Relaxed structures from a DFT study of C on Al's site in AlN (P63mc)

They can include metastable forms and reference structures, such as a clean host or a free molecule. Learned potentials proposed many of the starting structures, and made any amorphous part.

A periodic cell (Al149CN150, charge +1), relaxed in r2SCAN:
300
Lattice="15.5355 0 0 -7.7677 13.4541 0 0 0 14.9367" pbc="T T T"
Al 9.313 1.734 0.015
Al 12.434 1.734 0.015
Al 0.005 1.798 0.002
Al 3.106 1.792 0
Al 6.206 1.798 0.002
Al 1.551 4.486 0
Al 4.661 4.486 0
Al 10.874 4.471 0.006
Al -3.108 7.176 0.002
Al 3.106 7.168 0.002
Al 9.32 7.176 0.002
Al -4.662 9.867 0.002
Al -1.543 9.873 0.006
Al 1.608 9.891 0.015
Al 4.604 9.891 0.015
Al 7.755 9.873 0.006
Al 0.047 12.593 0.015
C 3.106 12.557 0.024
Al 6.164 12.593 0.015
N 3.106 12.557 1.594
N -0.001 1.794 1.9
N 3.106 1.793 1.9
N 6.212 1.794 1.9
N 9.317 1.787 1.895
N 12.43 1.787 1.895
N -1.558 4.482 1.896
N 1.551 4.485 1.9
N 4.66 4.485 1.9
N 7.769 4.482 1.896
N 10.874 4.481 1.901
N -3.109 7.176 1.9
N 0 7.18 1.896
N 3.106 7.175 1.9
N 6.212 7.18 1.896
N 9.32 7.176 1.9
N -4.662 9.866 1.9
N -1.552 9.868 1.901
N 1.56 9.867 1.895
N 4.651 9.867 1.895
N 7.763 9.868 1.901
N -6.22 12.556 1.896
N -3.104 12.556 1.896
N 0.003 12.564 1.895
N 6.208 12.564 1.895
Al 10.874 0.895 2.423
Al 1.554 11.661 2.423
Al 4.658 11.661 2.423
Al 1.554 0.897 2.491
Al 4.658 0.897 2.491
Al 7.758 0.902 2.496
Al 13.989 0.902 2.496
Al -0.001 3.59 2.491
Al 3.106 3.588 2.49
Al 6.212 3.59 2.491
Al 9.32 3.589 2.489
Al 12.427 3.589 2.489
Al -1.555 6.279 2.487
Al 1.551 6.278 2.491
Al 4.66 6.278 2.491
Al 7.766 6.279 2.487
Al 10.874 6.279 2.491
Al -3.108 8.97 2.491
Al -0.002 8.969 2.489
Al 3.106 8.96 2.496
Al 6.214 8.969 2.489
Al 9.32 8.97 2.491
Al -4.662 11.661 2.487
Al -1.556 11.66 2.489
Al 7.767 11.66 2.489
N 10.874 0.871 4.33
N 1.575 11.673 4.33
N 4.637 11.673 4.33
N 1.551 0.896 4.391
N 4.66 0.896 4.391
N 7.765 0.898 4.385
N 13.982 0.898 4.385
N -0.002 3.587 4.391
N 3.106 3.588 4.391
N 6.214 3.587 4.391
N 9.322 3.583 4.385
N 12.425 3.583 4.385
N -1.554 6.278 4.388
N 1.552 6.28 4.391
N 4.659 6.28 4.391
N 7.765 6.278 4.388
N 10.874 6.277 4.391
N -3.107 8.97 4.391
N 0.002 8.974 4.385
N 3.106 8.968 4.385
N 6.209 8.974 4.385
N 9.319 8.97 4.391
N -4.662 11.662 4.388
N -1.549 11.661 4.385
N 7.761 11.661 4.385
Al 0 1.795 4.983
Al 3.106 1.794 4.981
Al 6.212 1.795 4.983
Al 9.324 1.787 4.962
Al 12.424 1.787 4.962
Al -1.556 4.484 4.981
Al 1.552 4.485 4.981
Al 4.66 4.485 4.981
Al 7.768 4.484 4.981
Al 10.874 4.484 4.98
Al -3.108 7.175 4.981
Al -0.001 7.177 4.981
Al 3.106 7.174 4.983
Al 6.212 7.177 4.981
Al 9.319 7.175 4.981
Al -4.662 9.867 4.981
Al -1.554 9.867 4.98
Al 1.556 9.873 4.962
Al 4.655 9.873 4.962
Al 7.765 9.867 4.98
Al -6.217 12.557 4.981
Al -3.107 12.557 4.981
Al 0.006 12.558 4.962
Al 3.106 12.557 4.977
Al 6.205 12.558 4.962
N -0.005 1.792 6.884
N 3.106 1.793 6.882
N 6.217 1.792 6.884
N 9.325 1.789 6.865
N 12.422 1.789 6.865
N -1.557 4.484 6.882
N 1.551 4.485 6.882
N 4.66 4.485 6.882
N 7.769 4.484 6.882
N 10.874 4.482 6.881
N -3.108 7.175 6.881
N -0.001 7.179 6.882
N 3.106 7.18 6.884
N 6.213 7.179 6.882
N 9.32 7.175 6.881
N -4.662 9.867 6.881
N -1.552 9.868 6.881
N 1.554 9.873 6.865
N 4.658 9.873 6.865
N 7.764 9.868 6.881
N -6.218 12.556 6.882
N -3.106 12.556 6.882
N 0.005 12.555 6.865
N 3.106 12.557 6.87
N 6.206 12.555 6.865
Al 1.552 0.896 7.471
Al 4.66 0.896 7.471
Al 7.772 0.894 7.466
Al 10.874 0.9 7.464
Al 13.975 0.894 7.466
Al -0.002 3.588 7.471
Al 3.106 3.588 7.47
Al 6.214 3.588 7.471
Al 9.321 3.583 7.468
Al 12.426 3.583 7.468
Al -1.555 6.279 7.471
Al 1.552 6.28 7.471
Al 4.66 6.28 7.471
Al 7.767 6.279 7.471
Al 10.874 6.278 7.469
Al -3.108 8.97 7.469
Al 0.002 8.973 7.468
Al 3.106 8.976 7.466
Al 6.209 8.973 7.468
Al 9.319 8.97 7.469
Al -4.662 11.66 7.471
Al -1.55 11.662 7.468
Al 1.55 11.659 7.464
Al 4.661 11.659 7.464
Al 7.762 11.662 7.468
N 1.551 0.896 9.372
N 4.661 0.896 9.372
N 7.774 0.893 9.377
N 10.874 0.898 9.362
N 13.973 0.893 9.377
N -0.003 3.587 9.372
N 3.106 3.588 9.371
N 6.215 3.587 9.372
N 9.321 3.579 9.375
N 12.426 3.579 9.375
N -1.554 6.278 9.374
N 1.552 6.281 9.372
N 4.66 6.281 9.372
N 7.765 6.278 9.374
N 10.874 6.277 9.371
N -3.106 8.971 9.371
N 0.006 8.974 9.375
N 3.106 8.978 9.377
N 6.206 8.974 9.375
N 9.318 8.971 9.371
N -4.662 11.662 9.374
N -1.547 11.664 9.375
N 1.551 11.66 9.362
N 4.66 11.66 9.362
N 7.759 11.664 9.375
Al 3.106 12.557 9.925
Al -0.003 1.793 9.956
Al 3.106 1.794 9.958
Al 6.214 1.793 9.956
Al 9.327 1.789 9.968
Al 12.42 1.789 9.968
Al -1.557 4.483 9.961
Al 1.552 4.485 9.958
Al 4.659 4.485 9.958
Al 7.768 4.483 9.961
Al 10.874 4.483 9.959
Al -3.109 7.176 9.959
Al -0.001 7.178 9.961
Al 3.106 7.177 9.956
Al 6.212 7.178 9.961
Al 9.32 7.176 9.959
Al -4.662 9.866 9.959
Al -1.553 9.867 9.959
Al 1.554 9.875 9.968
Al 4.658 9.875 9.968
Al 7.765 9.867 9.959
Al -6.218 12.557 9.961
Al -3.106 12.557 9.961
Al 0.007 12.554 9.968
Al 6.205 12.554 9.968
N 3.106 12.557 11.809
N -0.006 1.791 11.858
N 3.106 1.792 11.859
N 6.218 1.791 11.858
N 9.34 1.774 11.888
N 12.407 1.774 11.888
N -1.562 4.479 11.866
N 1.551 4.486 11.859
N 4.661 4.486 11.859
N 7.774 4.479 11.866
N 10.874 4.48 11.862
N -3.109 7.176 11.861
N 0 7.185 11.866
N 3.106 7.182 11.858
N 6.212 7.185 11.866
N 9.32 7.176 11.861
N -4.662 9.866 11.861
N -1.551 9.869 11.862
N 1.56 9.894 11.888
N 4.652 9.894 11.888
N 7.762 9.869 11.862
N -6.224 12.554 11.866
N -3.1 12.554 11.866
N 0.026 12.55 11.888
N 6.185 12.55 11.888
Al 1.551 0.897 12.447
Al 4.66 0.897 12.447
Al 7.765 0.898 12.45
Al 13.982 0.898 12.45
Al -0.002 3.587 12.447
Al 3.106 3.588 12.448
Al 6.214 3.587 12.447
Al -1.556 6.279 12.448
Al 1.552 6.28 12.447
Al 4.659 6.28 12.447
Al 7.767 6.279 12.448
Al 10.874 6.277 12.447
Al -3.107 8.971 12.447
Al 3.106 8.968 12.45
Al 9.318 8.971 12.447
Al -4.662 11.659 12.448
Al 10.874 0.837 12.459
Al 9.328 3.578 12.451
Al 12.419 3.578 12.451
Al 0.004 8.981 12.451
Al 6.208 8.981 12.451
Al -1.542 11.659 12.451
Al 1.604 11.69 12.459
Al 4.608 11.69 12.459
Al 7.754 11.659 12.451
N 1.549 0.895 14.346
N 4.662 0.895 14.346
N 7.762 0.9 14.346
N 13.985 0.9 14.346
N -0.004 3.587 14.346
N 3.106 3.588 14.348
N 6.216 3.587 14.347
N -1.553 6.278 14.349
N 1.552 6.282 14.346
N 4.66 6.282 14.347
N 7.765 6.278 14.349
N 10.874 6.268 14.35
N -3.099 8.975 14.35
N 3.106 8.964 14.346
N 9.311 8.975 14.35
N -4.662 11.662 14.349
N 10.874 0.595 14.44
N 9.342 3.533 14.354
N 12.405 3.533 14.354
N 0.035 9.016 14.354
N 6.176 9.016 14.354
N -1.496 11.669 14.354
N 7.708 11.669 14.354
N 1.814 11.811 14.44
N 4.398 11.811 14.44
Al -1.562 4.472 14.935
Al 7.774 4.472 14.935
Al 0.006 7.189 14.935
Al 6.205 7.189 14.935
Al -6.23 12.558 14.935
Al -3.093 12.558 14.935

A periodic cell (Al149CN150, net moment 1 μB), relaxed in r2SCAN:
300
Lattice="15.5355 0 0 -7.7677 13.4541 0 0 0 14.9367" pbc="T T T"
Al -0.015 1.773 0
Al 6.199 1.817 -0.001
Al 9.314 1.79 0.004
Al 12.418 1.784 0
Al 4.577 4.546 0.023
Al 7.748 4.498 0.01
Al 10.86 4.482 0
Al -3.133 7.174 0
Al 6.229 7.232 0.036
Al 9.311 7.181 0.004
Al 1.564 9.764 0.023
Al -4.652 9.871 0.002
Al 4.716 9.852 0.036
Al 7.797 9.884 0.01
Al 0.011 12.534 -0.001
Al 3.108 12.535 0.01
Al 6.213 12.547 0.004
Al -6.207 12.563 0.002
Al -3.1 12.562 0.001
C 3.604 7.463 0.211
N 3.236 7.251 1.634
N 0 1.79 1.902
N 3.111 1.798 1.899
N 6.214 1.804 1.899
N 9.32 1.794 1.904
N 12.426 1.791 1.901
N -1.557 4.484 1.89
N 1.559 4.474 1.877
N 4.655 4.506 1.906
N 7.767 4.492 1.908
N 10.87 4.485 1.901
N -3.111 7.179 1.902
N -0.008 7.187 1.877
N 6.251 7.196 1.919
N 9.328 7.182 1.905
N -4.653 9.872 1.903
N -1.549 9.869 1.899
N 1.568 9.852 1.906
N 4.697 9.89 1.919
N 7.786 9.878 1.909
N -6.206 12.562 1.903
N -3.1 12.562 1.902
N 0.008 12.554 1.899
N 3.112 12.554 1.908
N 6.222 12.561 1.905
Al 1.581 6.295 2.312
Al 1.557 0.902 2.49
Al 4.662 0.901 2.49
Al 7.766 0.897 2.488
Al 10.873 0.897 2.493
Al 13.983 0.902 2.492
Al 0.001 3.593 2.472
Al 3.101 3.591 2.482
Al 6.212 3.595 2.488
Al 9.32 3.588 2.493
Al 12.428 3.588 2.484
Al -1.55 6.278 2.472
Al 4.707 6.294 2.467
Al 7.788 6.282 2.504
Al 10.879 6.279 2.492
Al -3.102 8.971 2.49
Al -0.001 8.964 2.482
Al 3.143 9.003 2.467
Al 6.242 8.987 2.513
Al 9.335 8.975 2.498
Al -4.654 11.665 2.492
Al -1.55 11.661 2.49
Al 1.558 11.657 2.488
Al 4.673 11.678 2.504
Al 7.778 11.671 2.498
N 1.596 6.304 4.275
N 1.557 0.901 4.39
N 4.664 0.901 4.391
N 7.767 0.897 4.39
N 10.874 0.897 4.394
N 13.983 0.9 4.393
N 0.004 3.596 4.375
N 3.114 3.591 4.378
N 6.214 3.594 4.388
N 9.32 3.588 4.394
N 12.427 3.588 4.386
N -1.545 6.28 4.375
N 4.661 6.295 4.359
N 7.773 6.281 4.401
N 10.877 6.279 4.393
N -3.102 8.972 4.39
N 0.005 8.975 4.378
N 3.12 8.962 4.359
N 6.226 8.977 4.404
N 9.327 8.972 4.398
N -4.656 11.664 4.393
N -1.55 11.662 4.391
N 1.558 11.659 4.388
N 4.664 11.665 4.401
N 7.772 11.665 4.398
Al 1.562 4.508 4.93
Al 0.023 7.173 4.93
Al 0.004 1.802 4.973
Al 3.109 1.8 4.977
Al 6.215 1.798 4.982
Al 9.32 1.794 4.983
Al 12.428 1.796 4.98
Al -1.551 4.487 4.966
Al 4.66 4.493 4.967
Al 7.768 4.486 4.987
Al 10.876 4.485 4.98
Al -3.099 7.176 4.973
Al 3.111 7.179 4.968
Al 6.219 7.182 4.981
Al 9.327 7.178 4.989
Al -4.653 9.87 4.983
Al -1.548 9.867 4.977
Al 1.559 9.863 4.967
Al 4.668 9.869 4.981
Al 7.778 9.873 4.993
Al -6.209 12.563 4.983
Al -3.102 12.561 4.981
Al 0.003 12.557 4.982
Al 3.108 12.558 4.987
Al 6.218 12.563 4.989
N 1.555 4.495 6.843
N 0.009 7.172 6.843
N 0 1.795 6.873
N 3.108 1.8 6.878
N 6.215 1.799 6.884
N 9.319 1.793 6.885
N 12.425 1.793 6.88
N -1.556 4.484 6.866
N 4.661 4.494 6.868
N 7.764 4.487 6.888
N 10.872 4.484 6.88
N -3.107 7.176 6.873
N 3.106 7.176 6.864
N 6.21 7.177 6.881
N 9.319 7.177 6.887
N -4.658 9.868 6.882
N -1.549 9.866 6.878
N 1.561 9.863 6.868
N 4.659 9.864 6.881
N 7.768 9.867 6.891
N -6.212 12.56 6.882
N -3.104 12.56 6.882
N 0.004 12.556 6.884
N 3.106 12.554 6.888
N 6.213 12.556 6.887
Al 1.554 0.902 7.467
Al 4.66 0.901 7.472
Al 7.766 0.897 7.476
Al 10.873 0.896 7.474
Al 13.981 0.899 7.469
Al 0.002 3.593 7.45
Al 3.105 3.598 7.458
Al 6.207 3.593 7.476
Al 9.318 3.588 7.474
Al 12.428 3.588 7.466
Al -1.549 6.279 7.45
Al 1.551 6.278 7.457
Al 4.657 6.281 7.471
Al 7.763 6.281 7.478
Al 10.876 6.278 7.469
Al -3.103 8.969 7.467
Al 0.007 8.964 7.458
Al 3.106 8.967 7.471
Al 6.212 8.969 7.479
Al 9.324 8.971 7.475
Al -4.658 11.663 7.471
Al -1.551 11.659 7.472
Al 1.554 11.653 7.476
Al 4.66 11.657 7.478
Al 7.77 11.664 7.475
N 1.542 6.273 9.348
N 1.552 0.899 9.366
N 4.659 0.9 9.373
N 7.762 0.895 9.379
N 10.869 0.891 9.375
N 13.976 0.892 9.369
N -0.006 3.585 9.35
N 3.107 3.595 9.363
N 6.201 3.595 9.382
N 9.312 3.587 9.375
N 12.421 3.585 9.367
N -1.56 6.276 9.35
N 4.65 6.282 9.37
N 7.754 6.283 9.382
N 10.867 6.277 9.369
N -3.107 8.969 9.366
N 0.005 8.967 9.363
N 3.104 8.96 9.37
N 6.207 8.967 9.385
N 9.32 8.97 9.374
N 1.552 11.646 9.382
N 4.657 11.648 9.382
N -4.66 11.662 9.371
N -1.553 11.659 9.373
N 7.767 11.661 9.374
Al -0.005 1.794 9.954
Al 3.104 1.8 9.957
Al 6.209 1.799 9.968
Al 9.317 1.792 9.965
Al 12.424 1.791 9.96
Al -1.557 4.484 9.951
Al 1.543 4.482 9.954
Al 4.648 4.498 9.978
Al 7.76 4.486 9.967
Al 10.869 4.484 9.96
Al -3.11 7.173 9.954
Al -0.008 7.169 9.954
Al 3.085 7.164 9.958
Al 6.197 7.173 9.979
Al 9.315 7.176 9.962
Al -4.659 9.867 9.959
Al -1.551 9.862 9.957
Al 1.558 9.85 9.978
Al 4.649 9.854 9.979
Al 7.767 9.867 9.961
Al -6.214 12.56 9.959
Al -3.106 12.559 9.961
Al 0.001 12.552 9.968
Al 3.104 12.551 9.967
Al 6.21 12.553 9.962
N 1.538 4.464 11.836
N -0.027 7.173 11.836
N 3.063 7.151 11.846
N -0.011 1.782 11.851
N 3.105 1.798 11.857
N 6.209 1.807 11.873
N 9.315 1.791 11.865
N 12.419 1.786 11.86
N -1.567 4.478 11.85
N 4.643 4.521 11.9
N 7.755 4.488 11.868
N 10.862 4.482 11.86
N -3.123 7.173 11.851
N 6.178 7.171 11.893
N 9.304 7.176 11.863
N 1.575 9.834 11.9
N 4.638 9.839 11.893
N -4.661 9.868 11.859
N -1.551 9.864 11.857
N 7.766 9.866 11.861
N 0.008 12.548 11.873
N 3.103 12.546 11.868
N 6.205 12.543 11.863
N -6.214 12.558 11.859
N -3.104 12.56 11.862
Al 1.548 0.9 12.445
Al 13.974 0.888 12.447
Al -0.013 3.58 12.449
Al 12.418 3.583 12.447
Al -1.567 6.273 12.449
Al 10.863 6.277 12.447
Al -3.108 8.965 12.445
Al 9.322 8.971 12.449
Al -4.659 11.662 12.448
Al 7.769 11.662 12.449
Al 4.655 0.901 12.451
Al 7.763 0.895 12.454
Al 10.868 0.888 12.452
Al 3.084 3.595 12.451
Al 6.194 3.607 12.463
Al 9.309 3.587 12.452
Al 1.51 6.254 12.501
Al 4.589 6.322 12.49
Al 7.749 6.282 12.455
Al -0.006 8.947 12.451
Al 3.108 8.887 12.49
Al 6.219 8.973 12.46
Al 1.56 11.635 12.463
Al 4.653 11.644 12.455
Al -1.553 11.654 12.451
N 1.552 0.896 14.346
N 4.657 0.904 14.35
N 13.964 0.875 14.347
N -0.041 3.536 14.342
N 3.088 3.592 14.346
N 12.405 3.575 14.346
N 1.374 6.176 14.305
N -1.62 6.271 14.342
N 10.846 6.276 14.347
N -3.11 8.97 14.346
N -0.007 8.952 14.346
N -4.655 11.664 14.349
N -1.55 11.655 14.35
N 7.759 0.893 14.355
N 10.861 0.877 14.353
N 6.162 3.648 14.365
N 9.297 3.587 14.353
N 7.737 6.291 14.357
N 6.254 8.993 14.355
N 9.33 8.973 14.35
N 1.579 11.586 14.365
N 4.655 11.629 14.357
N 7.775 11.667 14.35
N 4.513 6.486 14.473
N 3.212 8.739 14.473
Al 3.1 1.802 14.935
Al -1.567 4.478 14.921
Al 1.508 4.487 14.901
Al -0.022 7.136 14.901
Al -1.551 9.858 14.935

A periodic cell (Al149CN150, charge -1), relaxed in r2SCAN:
300
Lattice="15.5355 0 0 -7.7677 13.4541 0 0 0 14.9367" pbc="T T T"
Al -0.019 1.765 0
Al 6.199 1.819 -0.001
Al 9.313 1.79 0.003
Al 12.417 1.777 0
Al 7.732 4.518 0.009
Al 10.854 4.484 0
Al 4.572 4.559 0.013
Al -3.142 7.174 0
Al 9.282 7.182 0.005
Al 1.573 9.753 0.013
Al -4.652 9.87 0.002
Al 7.8 9.885 0.003
Al 0.014 12.533 -0.001
Al 3.118 12.51 0.009
Al 6.2 12.52 0.005
Al -6.207 12.563 0.002
Al -3.1 12.562 0.001
Al 6.103 7.287 0.068
Al 4.701 9.715 0.068
C 3.919 7.645 0.292
N 3.252 7.26 1.667
N 0.001 1.791 1.903
N 3.112 1.796 1.9
N 6.215 1.803 1.901
N 9.32 1.794 1.904
N 12.426 1.791 1.903
N -1.556 4.483 1.89
N 1.561 4.474 1.874
N 4.656 4.509 1.907
N 7.769 4.489 1.91
N 10.871 4.485 1.903
N -3.109 7.179 1.903
N -0.006 7.188 1.874
N 9.333 7.182 1.909
N -4.651 9.873 1.905
N -1.549 9.87 1.9
N 1.572 9.851 1.907
N 7.788 9.878 1.91
N -6.204 12.563 1.905
N -3.099 12.562 1.903
N 0.007 12.554 1.901
N 3.111 12.556 1.91
N 6.225 12.565 1.909
N 6.266 7.191 1.958
N 4.699 9.904 1.957
Al 1.611 6.312 2.273
Al 1.558 0.903 2.488
Al 4.663 0.902 2.489
Al 7.767 0.897 2.486
Al 10.873 0.895 2.49
Al 13.985 0.901 2.49
Al 0.006 3.597 2.468
Al 3.105 3.596 2.476
Al 6.21 3.599 2.484
Al 9.319 3.588 2.49
Al 12.429 3.588 2.482
Al -1.543 6.28 2.468
Al 4.704 6.304 2.478
Al 7.792 6.28 2.504
Al 10.88 6.28 2.49
Al -3.1 8.97 2.488
Al 0.006 8.964 2.476
Al 3.151 8.995 2.478
Al 6.239 8.984 2.522
Al 9.333 8.974 2.495
Al -4.653 11.665 2.491
Al -1.548 11.66 2.489
Al 1.561 11.652 2.484
Al 4.674 11.681 2.504
Al 7.777 11.669 2.495
N 1.599 6.305 4.268
N 1.558 0.902 4.39
N 4.665 0.9 4.391
N 7.768 0.898 4.391
N 10.874 0.899 4.394
N 13.985 0.903 4.393
N 0.006 3.596 4.373
N 3.115 3.59 4.377
N 6.217 3.592 4.388
N 9.323 3.587 4.394
N 12.429 3.589 4.386
N -1.543 6.28 4.373
N 4.665 6.29 4.375
N 7.782 6.277 4.407
N 10.882 6.279 4.393
N -3.1 8.972 4.39
N 0.006 8.976 4.376
N 3.119 8.968 4.375
N 6.232 8.98 4.416
N 9.33 8.973 4.398
N -4.654 11.664 4.393
N -1.549 11.663 4.391
N 1.558 11.661 4.388
N 4.666 11.674 4.407
N 7.775 11.667 4.398
Al 1.565 4.514 4.921
Al 0.03 7.171 4.921
Al 0.005 1.805 4.971
Al 3.11 1.802 4.975
Al 6.216 1.799 4.98
Al 9.322 1.795 4.983
Al 12.429 1.796 4.979
Al -1.549 4.488 4.963
Al 4.662 4.492 4.966
Al 7.771 4.485 4.985
Al 10.877 4.485 4.979
Al -3.096 7.175 4.971
Al 3.112 7.179 4.963
Al 6.225 7.18 4.977
Al 9.331 7.177 4.987
Al -4.652 9.869 4.981
Al -1.545 9.866 4.975
Al 1.56 9.865 4.966
Al 4.67 9.874 4.977
Al 7.781 9.874 4.993
Al -6.208 12.564 4.981
Al -3.101 12.561 4.98
Al 0.005 12.557 4.98
Al 3.108 12.56 4.985
Al 6.22 12.565 4.987
N 1.555 4.495 6.838
N 0.009 7.172 6.838
N 0.001 1.796 6.872
N 3.109 1.799 6.876
N 6.216 1.798 6.883
N 9.32 1.794 6.885
N 12.426 1.793 6.881
N -1.556 4.484 6.865
N 4.662 4.489 6.868
N 7.766 4.484 6.887
N 10.873 4.484 6.881
N -3.105 7.175 6.872
N 3.106 7.175 6.861
N 6.214 7.176 6.878
N 9.323 7.177 6.886
N -4.656 9.869 6.881
N -1.549 9.866 6.876
N 1.558 9.866 6.867
N 4.661 9.867 6.878
N 7.773 9.87 6.891
N -6.21 12.561 6.881
N -3.103 12.56 6.882
N 0.004 12.557 6.883
N 3.105 12.557 6.887
N 6.216 12.559 6.886
Al 0.004 3.594 7.449
Al -1.546 6.279 7.449
Al 1.555 0.903 7.466
Al 4.661 0.901 7.471
Al 7.767 0.897 7.476
Al 10.873 0.895 7.476
Al 13.983 0.899 7.471
Al 3.104 3.598 7.454
Al 6.209 3.593 7.475
Al 9.319 3.588 7.476
Al 12.429 3.588 7.467
Al 1.552 6.278 7.452
Al 4.658 6.281 7.464
Al 7.765 6.28 7.474
Al 10.877 6.279 7.471
Al -3.102 8.968 7.466
Al 0.007 8.963 7.454
Al 3.107 8.967 7.464
Al 6.214 8.97 7.471
Al 9.327 8.97 7.473
Al -4.657 11.663 7.47
Al -1.55 11.659 7.471
Al 1.555 11.654 7.475
Al 4.661 11.658 7.474
Al 7.771 11.665 7.473
N -0.006 3.584 9.349
N -1.56 6.276 9.349
N 1.541 6.271 9.342
N 1.552 0.899 9.365
N 4.66 0.899 9.371
N 7.763 0.895 9.379
N 10.869 0.89 9.377
N 13.976 0.891 9.37
N 3.105 3.593 9.357
N 6.204 3.594 9.379
N 9.312 3.587 9.377
N 12.421 3.584 9.368
N 4.65 6.28 9.359
N 7.757 6.281 9.374
N 10.867 6.277 9.37
N -3.106 8.968 9.365
N 0.003 8.966 9.357
N 3.103 8.961 9.359
N 6.211 8.968 9.372
N 9.324 8.968 9.369
N 1.553 11.649 9.379
N -4.659 11.661 9.369
N -1.552 11.659 9.371
N 4.657 11.65 9.374
N 7.767 11.664 9.369
Al -0.005 1.794 9.956
Al 3.104 1.801 9.956
Al 6.21 1.8 9.969
Al 9.318 1.792 9.969
Al 12.424 1.79 9.964
Al -1.557 4.483 9.953
Al 1.544 4.483 9.954
Al 4.649 4.498 9.974
Al 7.758 4.49 9.973
Al 10.869 4.483 9.964
Al -3.11 7.172 9.956
Al -0.006 7.169 9.954
Al 3.087 7.164 9.953
Al 6.197 7.173 9.972
Al 9.311 7.175 9.967
Al 1.558 9.85 9.974
Al -4.659 9.866 9.959
Al -1.55 9.86 9.956
Al 4.649 9.853 9.972
Al 7.769 9.867 9.953
Al 3.107 12.547 9.973
Al 6.208 12.549 9.967
Al -6.214 12.56 9.959
Al -3.106 12.558 9.961
Al 0.002 12.551 9.969
N 1.537 4.463 11.835
N 3.061 7.15 11.831
N -0.028 7.173 11.835
N 7.776 9.872 11.842
N -0.013 1.78 11.852
N 3.104 1.795 11.855
N 6.21 1.805 11.871
N 9.316 1.791 11.868
N 12.418 1.784 11.862
N -1.568 4.477 11.851
N 4.642 4.512 11.884
N 7.752 4.494 11.873
N 10.861 4.482 11.862
N -3.126 7.172 11.852
N 6.176 7.174 11.87
N 9.297 7.175 11.867
N 1.567 9.838 11.884
N 4.64 9.835 11.87
N -4.66 9.868 11.857
N -1.554 9.864 11.855
N 0.007 12.549 11.871
N 3.107 12.54 11.873
N 6.202 12.537 11.867
N -6.213 12.558 11.857
N -3.104 12.56 11.86
Al 1.548 0.899 12.447
Al -3.108 8.964 12.447
Al 6.224 8.976 12.444
Al -4.659 11.661 12.449
Al 4.655 0.901 12.451
Al 7.762 0.894 12.457
Al 10.868 0.881 12.458
Al 13.972 0.881 12.452
Al -0.012 3.58 12.451
Al 3.086 3.595 12.452
Al 6.191 3.608 12.465
Al 9.304 3.59 12.458
Al 12.416 3.581 12.45
Al -1.567 6.273 12.451
Al 1.518 6.259 12.508
Al 4.588 6.317 12.491
Al 7.729 6.293 12.48
Al 10.855 6.278 12.452
Al -0.005 8.948 12.452
Al 3.104 8.888 12.491
Al 9.32 8.972 12.45
Al 1.559 11.631 12.465
Al 4.653 11.621 12.48
Al -1.553 11.654 12.451
Al 7.769 11.658 12.45
N 1.552 0.894 14.347
N 4.658 0.901 14.35
N -0.046 3.527 14.342
N 3.084 3.58 14.344
N 12.401 3.572 14.349
N 1.353 6.163 14.305
N -1.629 6.27 14.342
N -3.111 8.97 14.347
N -0.019 8.954 14.344
N 6.298 9.018 14.31
N -4.653 11.665 14.35
N -1.552 11.656 14.35
N 7.757 0.891 14.356
N 10.861 0.869 14.357
N 13.961 0.863 14.351
N 6.16 3.638 14.365
N 9.29 3.591 14.357
N 7.7 6.313 14.377
N 10.834 6.278 14.351
N 4.509 6.411 14.414
N 3.145 8.773 14.414
N 9.339 8.977 14.35
N 1.569 11.589 14.365
N 4.657 11.585 14.377
N 7.783 11.673 14.35
Al 3.1 1.801 14.935
Al -1.567 4.477 14.92
Al 1.509 4.482 14.899
Al -0.025 7.138 14.899
Al -1.552 9.858 14.935
